Relaxed structures from a DFT study of F2 adsorbed on bare InP(110)

They can include metastable forms and reference structures, such as a clean host or a free molecule. Learned potentials proposed many of the starting structures, and made any amorphous part.

A slab (F2In30P30), relaxed in r2SCAN+rVV10 with the first 24 atoms held:
62
Lattice="12.4857 0 0 0 11.7716 0 0 0 26" pbc="T T F"
P 2.082 1.655 5
P 6.243 1.657 5.001
P 10.404 1.655 5
P 2.081 7.543 5.002
P 6.243 7.545 5.001
P 10.405 7.543 5.002
In 0 0.414 5.651
In 4.163 0.413 5.651
In 8.323 0.413 5.651
In 0 6.3 5.651
In 4.162 6.301 5.651
In 8.323 6.301 5.651
In 2.083 2.927 7.23
In 6.243 2.928 7.231
In 10.403 2.927 7.23
In 2.08 8.813 7.234
In 6.243 8.815 7.232
In 10.406 8.813 7.234
P 0 4.403 7.308
P 4.162 4.407 7.311
P 8.323 4.407 7.311
P 0 10.293 7.313
P 4.161 10.292 7.313
P 8.325 10.292 7.313
In 0.001 0.013 9.404
In 4.17 0.019 9.395
P 2.083 1.514 9.39
P 6.25 1.51 9.381
P 10.394 1.492 9.379
In 4.185 5.899 9.38
In 8.317 5.889 9.397
In 12.463 5.895 9.374
P 2.077 7.362 9.367
P 6.251 7.406 9.405
P 10.395 7.4 9.402
In 8.314 11.764 9.408
P 0.005 4.346 11.408
P 4.164 4.389 11.445
In 2.121 8.922 11.39
In 10.378 2.893 11.538
P 8.302 4.39 11.466
In 10.4 8.838 11.549
P 8.315 10.306 11.516
P 12.483 10.316 11.512
P 4.177 10.367 11.474
In 2.111 2.855 11.6
In 6.227 2.858 11.58
In 6.208 8.852 11.554
In 12.241 6.15 13.087
In 8.305 6.276 13.122
In 8.285 0.444 13.196
In 0.029 0.455 13.196
In 4.405 6.194 13.15
P 2.064 7.258 13.42
In 4.15 0.185 13.515
P 2.096 1.68 13.826
P 6.214 1.672 13.811
P 10.398 1.67 13.784
P 6.297 7.603 13.841
P 10.361 7.561 13.814
F 1.985 8.202 14.711
F 4.12 10.463 14.834

A slab (F2In30P30), relaxed in r2SCAN+rVV10 with the first 24 atoms held:
62
Lattice="12.4857 0 0 0 11.7716 0 0 0 26" pbc="T T F"
P 2.082 1.655 5
P 6.243 1.657 5.001
P 10.404 1.655 5
P 2.081 7.543 5.002
P 6.243 7.545 5.001
P 10.405 7.543 5.002
In 0 0.414 5.651
In 4.163 0.413 5.651
In 8.323 0.413 5.651
In 0 6.3 5.651
In 4.162 6.301 5.651
In 8.323 6.301 5.651
In 2.083 2.927 7.23
In 6.243 2.928 7.231
In 10.403 2.927 7.23
In 2.08 8.813 7.234
In 6.243 8.815 7.232
In 10.406 8.813 7.234
P 0 4.403 7.308
P 4.162 4.407 7.311
P 8.323 4.407 7.311
P 0 10.293 7.313
P 4.161 10.292 7.313
P 8.325 10.292 7.313
P 6.233 7.354 9.348
In 8.329 0.035 9.391
P 2.074 1.513 9.395
P 6.224 1.52 9.41
P 10.439 1.498 9.396
In 0.022 5.902 9.387
In 4.11 5.901 9.376
In 8.343 5.904 9.374
P 2.071 7.421 9.373
P 10.415 7.396 9.395
In 0.03 11.73 9.429
In 4.139 11.766 9.413
P 8.33 4.389 11.439
In 6.224 8.891 11.376
In 2.07 2.945 11.545
In 10.453 2.938 11.539
P 0.016 4.478 11.508
P 4.132 4.471 11.487
In 10.441 8.826 11.543
P 0.099 10.204 11.508
P 4.086 10.244 11.489
P 8.341 10.296 11.468
In 6.203 2.955 11.57
In 2.112 8.531 11.748
In 0.022 0.378 13.109
In 4.156 0.402 13.109
In 8.325 0.44 13.111
In 8.524 6.23 13.11
In 3.697 6.279 13.218
In 0.096 6.298 13.296
P 6.163 7.253 13.405
P 10.43 1.643 13.753
P 2.083 1.655 13.765
P 6.232 1.654 13.775
P 10.447 7.6 13.814
F 6.236 8.282 14.656
P 1.973 7.133 14.809
F 1.872 6.351 16.237
